Relaxed point defects in Cu2LiAsSe4 (I-4)

Each is one defect in a periodic cell, named by the atoms that it adds and removes. Nearby atoms may have rearranged, and its site needn't be the most stable one. Unless it was free, the lattice is the bulk crystal's, which may come from another functional.

One interstitial Li atom (As16Cu32Li17Se64, charge +1), relaxed in r2SCAN:
129
Lattice="11.1621 11.1621 0 -11.1621 11.1621 0 0 11.1621 11.257" pbc="T T T"
Cu 0.005 5.592 0
Li 2.781 8.346 0.005
Li -8.38 13.936 0.005
Li 2.777 13.938 0.005
Se 1.385 4.258 1.416
Se -1.35 6.93 1.423
Se 4.24 6.92 1.416
Se -4.209 9.816 1.419
Se 1.375 9.816 1.421
Se 6.94 9.867 1.437
Se -6.947 12.487 1.413
Se -1.348 12.495 1.42
Se 4.238 12.516 1.426
Se 9.84 12.569 1.397
Se -4.24 15.339 1.397
Se 1.353 15.405 1.417
Se 6.95 15.412 1.42
Se -1.362 18.057 1.417
Se 4.225 18.093 1.421
Se 1.363 20.986 1.409
Cu 0.016 2.838 2.811
As -2.795 5.602 2.814
As 2.791 5.599 2.819
Cu -5.583 8.383 2.81
Cu 0.001 8.383 2.812
Cu 5.536 8.373 2.829
As -2.797 11.17 2.814
As 2.793 11.17 2.808
As 8.368 11.326 2.821
Cu -5.602 13.925 2.81
Cu 0.019 13.931 2.805
Cu 5.563 13.997 2.809
As -2.802 16.621 2.813
As 2.773 16.764 2.804
Li -2.8 19.538 2.787
Cu 0.03 19.536 2.804
As 2.776 22.332 2.815
Se 1.432 7.011 4.216
Se -1.463 9.729 4.193
Se 4.118 9.737 4.215
Se -4.162 12.577 4.217
Se 1.444 12.576 4.216
Se 6.987 12.666 4.246
Se -1.448 15.239 4.21
Se -7.042 15.299 4.188
Se 4.099 15.329 4.191
Se 9.709 15.328 4.196
Se -4.168 18.123 4.241
Se 1.42 18.167 4.226
Se 7.009 18.174 4.215
Se 4.112 20.89 4.191
Se -1.441 20.95 4.217
Se 1.425 23.764 4.208
Cu -2.791 8.374 5.624
Li -0.005 11.136 5.622
Cu -2.799 13.917 5.649
Cu 2.793 13.952 5.623
Li -0.012 16.708 5.627
Li 5.565 16.732 5.621
Cu -8.375 19.529 5.631
Cu -2.778 19.537 5.647
Cu 2.789 19.536 5.623
Li -5.586 22.315 5.632
Li 5.563 22.298 5.631
Cu 2.791 25.113 5.633
Li -0.005 27.895 5.636
Cu 8.381 13.992 5.65
Li -5.627 16.687 5.673
Li 0.026 22.343 5.676
Se 4.163 12.616 7.043
Se 1.442 15.295 7.048
Se -1.406 18.186 7.048
Se 4.154 18.19 7.043
Se 9.74 18.198 7.049
Se 1.441 9.719 7.05
Se -1.407 12.595 7.053
Se -4.138 15.285 7.066
Se 7.006 15.318 7.06
Se -7.009 18.192 7.055
Se -4.15 20.879 7.051
Se 1.446 20.877 7.058
Se 7.018 20.877 7.05
Se -1.426 23.791 7.062
Se 4.158 23.769 7.052
Se 1.439 26.462 7.054
As -0.001 8.388 8.433
Cu -2.797 11.173 8.434
Cu 2.794 11.176 8.433
As -0.002 13.969 8.439
As 5.575 13.964 8.442
Cu -8.373 16.749 8.443
Cu -2.787 16.757 8.44
Cu 2.788 16.755 8.436
Cu 8.373 16.76 8.437
As -5.587 19.54 8.442
As 0 19.55 8.446
As 5.563 19.547 8.431
Cu -2.79 22.33 8.438
Cu 2.787 22.34 8.443
As -0.002 25.135 8.449
As 5.569 25.124 8.446
Se 1.341 12.532 9.816
Se -1.348 15.393 9.839
Se 4.213 15.374 9.839
Se -4.252 18.1 9.82
Se 1.332 18.104 9.82
Se 6.894 18.096 9.813
Se -6.937 20.962 9.832
Se -1.361 20.962 9.842
Se 4.205 20.953 9.84
Se 9.82 20.981 9.833
Se -4.259 23.671 9.816
Se 1.327 23.687 9.826
Se 6.918 23.69 9.818
Se -1.372 26.543 9.841
Se 4.221 26.542 9.848
Se 1.34 29.278 9.814
Cu 0.011 11.186 11.249
Li -2.807 13.969 11.238
Li 8.34 19.544 11.158
Cu 5.549 22.342 11.218
Li -2.792 25.063 11.238
Cu -5.583 27.888 11.247
Cu 0.025 27.903 11.217
Cu -5.583 16.75 11.254
Li -2.799 19.514 11.255
Cu -5.579 22.313 11.254
Cu 0.008 22.317 11.253
Li 2.786 30.685 11.253

As in place of one Cu atom (As17Cu31Li16Se64, charge +2), relaxed in r2SCAN:
128
Lattice="11.1621 11.1621 0 -11.1621 11.1621 0 0 11.1621 11.257" pbc="T T T"
Li 2.778 8.359 0.023
Cu -0.007 11.186 0.007
Cu 5.583 11.17 0.025
Li -8.397 13.895 0.023
Li -2.795 13.934 0.008
Li 2.772 13.937 0.003
Li 8.356 13.989 0.024
Cu -0.002 16.738 0.014
Cu -5.585 16.756 0.035
Li -2.786 19.52 0.032
Se 1.212 4.168 1.435
Se -1.371 6.999 1.42
Se -4.205 9.828 1.388
Se 1.37 9.848 1.424
Se 6.953 9.837 1.448
Se -6.902 12.497 1.429
Se -1.359 12.514 1.438
Se 4.224 12.526 1.43
Se 9.865 12.486 1.375
Se -4.207 15.4 1.433
Se 1.366 15.401 1.433
Se 6.904 15.432 1.423
Se -1.352 18.08 1.44
Se 4.211 18.084 1.4
Se 1.383 20.928 1.446
Se 4.219 6.922 1.458
Cu -5.589 8.397 2.733
As -2.962 5.792 2.76
Cu -0.014 8.438 2.822
As -8.224 11.02 2.783
As -2.809 11.182 2.809
As 2.78 11.204 2.82
Cu -5.558 13.953 2.824
Cu -0.005 13.97 2.826
Cu 5.543 13.998 2.82
As -2.79 16.749 2.827
As 2.778 16.767 2.811
Cu 0.002 19.505 2.85
Cu -5.583 19.56 2.849
As -8.363 16.815 2.91
As -2.843 22.3 2.918
As -0.064 25.089 3.027
Se 1.433 7.093 4.242
Se -1.489 9.751 4.208
Se 4.119 9.753 4.197
Se -4.159 12.575 4.233
Se 1.428 12.601 4.227
Se 6.985 12.642 4.233
Se -7.022 15.312 4.203
Se -1.476 15.301 4.208
Se 4.103 15.338 4.212
Se -4.154 18.164 4.217
Se 1.437 18.156 4.246
Se 6.92 18.289 4.244
Se 4.19 20.787 4.227
Se -1.462 20.858 4.231
Se 9.458 15.599 4.269
Se 1.693 23.513 4.312
Li -0.022 11.154 5.622
Cu -2.805 13.942 5.636
Cu 2.778 13.969 5.636
Li -5.587 16.731 5.65
Li -0.014 16.703 5.629
Li 5.548 16.746 5.644
Li -5.591 22.317 5.647
Li 0 5.661 5.676
Cu 2.809 8.426 5.665
Cu -8.31 13.975 5.663
Cu 8.319 13.989 5.659
Cu -2.801 19.5 5.657
Cu 2.799 19.495 5.671
Cu 8.347 19.579 5.666
Li -0.007 22.243 5.698
Li 5.575 22.289 5.651
Se 4.156 12.633 7.049
Se -4.165 15.279 7.05
Se -1.416 23.807 7.013
Se 1.422 26.46 7.013
Se 1.413 9.739 7.06
Se -1.436 12.604 7.056
Se 1.437 15.311 7.073
Se 6.983 15.34 7.102
Se -7.003 18.204 7.052
Se -1.416 18.172 7.054
Se 4.156 18.179 7.116
Se 9.705 18.228 7.09
Se 1.454 20.844 7.104
Se -4.144 20.879 7.055
Se 7.009 20.905 7.113
Se 4.176 23.759 7.081
Cu 2.805 11.168 8.424
As -0.02 13.97 8.425
Cu -8.39 16.751 8.413
Cu -2.831 16.769 8.416
As -5.589 19.557 8.441
Cu -2.777 22.358 8.412
As -0.007 25.144 8.438
As 5.568 13.968 8.464
Cu 2.766 16.743 8.505
As -0.015 19.533 8.469
As 5.572 19.557 8.484
As 11.158 19.558 8.467
Cu 2.802 22.336 8.471
Cu 8.38 22.358 8.494
As 5.577 25.129 8.47
Cu -2.799 27.938 8.488
Se 1.364 12.54 9.785
Se -1.416 15.369 9.795
Se -4.273 18.109 9.821
Se -6.938 20.965 9.838
Se -1.348 20.994 9.827
Se -4.233 23.687 9.811
Se 1.318 23.696 9.817
Se -1.358 26.546 9.847
Se 4.191 26.539 9.824
Se 1.316 29.244 9.816
Se 4.228 15.381 9.888
Se 1.307 18.091 9.885
Se 6.904 18.122 9.871
Se 4.222 20.967 9.886
Se 9.817 20.98 9.884
Se 6.921 23.699 9.873
Cu -0.13 16.735 11.234
Li -2.801 19.552 11.202
Cu -11.044 22.308 11.222
Cu -5.568 22.339 11.227
Cu 5.544 27.899 11.22
Li 2.774 30.656 11.222

One Cu vacancy (As16Cu31Li16Se64, charge -1), relaxed in r2SCAN:
127
Lattice="11.1621 11.1621 0 -11.1621 11.1621 0 0 11.1621 11.257" pbc="T T T"
Li 2.789 8.358 0
Cu -5.576 11.166 0.006
Cu 5.583 16.734 0.005
Li -2.798 19.509 -0.001
Cu 0.037 5.58 0.051
Li 8.398 13.907 0.066
Li -8.424 13.968 0.074
Cu -0.025 22.324 0.058
Se -1.373 6.932 1.434
Se 4.256 6.951 1.421
Se -4.204 9.818 1.419
Se 1.369 9.819 1.421
Se 6.925 9.783 1.415
Se -6.938 12.494 1.434
Se -1.349 12.508 1.422
Se 4.236 12.508 1.421
Se -4.213 15.394 1.421
Se 1.372 15.395 1.422
Se 6.954 15.406 1.432
Se -1.345 18.084 1.424
Se 4.224 18.084 1.421
Se 1.391 20.969 1.437
Se 1.366 4.28 1.519
Se 9.792 12.462 1.511
As 2.795 5.606 2.781
Cu -5.579 8.379 2.802
Cu 0 8.374 2.812
As -2.793 11.176 2.819
As 2.788 11.178 2.812
As 8.357 11.153 2.78
Cu -5.591 13.959 2.813
Cu 0.001 13.96 2.814
Cu 5.592 13.957 2.816
As -2.795 16.751 2.813
As 2.785 16.753 2.822
Cu -5.579 19.539 2.826
Cu 0.002 19.542 2.818
As 8.355 16.766 2.852
As 2.802 22.32 2.852
Se 9.671 15.323 4.11
Se 1.478 23.736 4.128
Se 1.446 7.013 4.209
Se -1.456 9.728 4.2
Se 4.125 9.739 4.2
Se -4.15 12.594 4.221
Se 1.431 12.591 4.221
Se 7.018 12.57 4.206
Se -7.039 15.327 4.189
Se -1.458 15.309 4.2
Se 4.124 15.305 4.199
Se -4.151 18.16 4.225
Se 1.431 18.169 4.228
Se 6.985 18.197 4.224
Se -1.465 20.891 4.189
Se 4.152 20.861 4.206
Cu -2.783 8.371 5.636
Cu 2.795 8.376 5.626
Li -0.007 11.146 5.641
Cu -8.374 13.911 5.577
Cu -2.782 13.949 5.64
Cu 2.793 13.952 5.64
Cu 8.381 13.989 5.58
Li -5.588 16.712 5.634
Li -0.008 16.72 5.644
Li 5.568 16.73 5.635
Li 11.131 16.695 5.564
Cu -2.782 19.528 5.623
Cu 2.794 19.531 5.64
Li -5.586 22.316 5.632
Li 0.021 22.344 5.57
Li 5.581 22.3 5.636
Se 7.02 15.29 7.04
Se -6.998 18.191 7.042
Se 9.757 18.175 7.032
Se -4.138 20.874 7.042
Se 1.425 20.886 7.034
Se -1.426 23.781 7.016
Se 4.161 23.775 7.036
Se 1.445 26.447 7.011
Se 1.445 9.718 7.062
Se -1.415 12.609 7.072
Se 4.157 12.604 7.065
Se -4.135 15.295 7.066
Se 1.438 15.292 7.072
Se -1.423 18.186 7.062
Se 4.154 18.184 7.069
Se 7.032 20.88 7.068
As -0.009 8.38 8.44
As 5.574 13.971 8.449
Cu -8.378 16.736 8.412
Cu 8.377 16.748 8.424
As -5.584 19.547 8.444
As 0.002 19.547 8.443
As 5.578 19.546 8.446
Cu -2.784 22.34 8.42
Cu 2.786 22.335 8.421
As -0.005 25.128 8.411
As 5.579 25.117 8.446
Cu 2.782 11.176 8.465
As -0.002 13.963 8.48
Cu -2.781 16.74 8.466
Cu 2.787 16.744 8.463
Cu 8.378 22.334 8.463
Se -4.253 18.099 9.833
Se 1.325 18.101 9.841
Se 6.917 18.094 9.815
Se -1.361 20.968 9.835
Se 4.218 20.97 9.832
Se -4.247 23.679 9.817
Se 1.33 23.686 9.806
Se 6.926 23.694 9.846
Se -1.356 26.541 9.83
Se 4.22 26.544 9.834
Se 1.334 29.253 9.809
Se 1.323 12.514 9.866
Se -1.349 15.386 9.886
Se 4.21 15.365 9.869
Se -6.939 20.96 9.858
Se 9.816 20.96 9.86
Cu 0.006 22.327 11.248
Cu 5.585 16.74 11.251
Li -2.793 19.518 11.255
Cu 5.586 22.322 11.251
Li -2.796 25.097 11.25
Li 2.784 25.094 11.25
Cu 0.005 27.9 11.25
Li 2.775 30.67 11.256
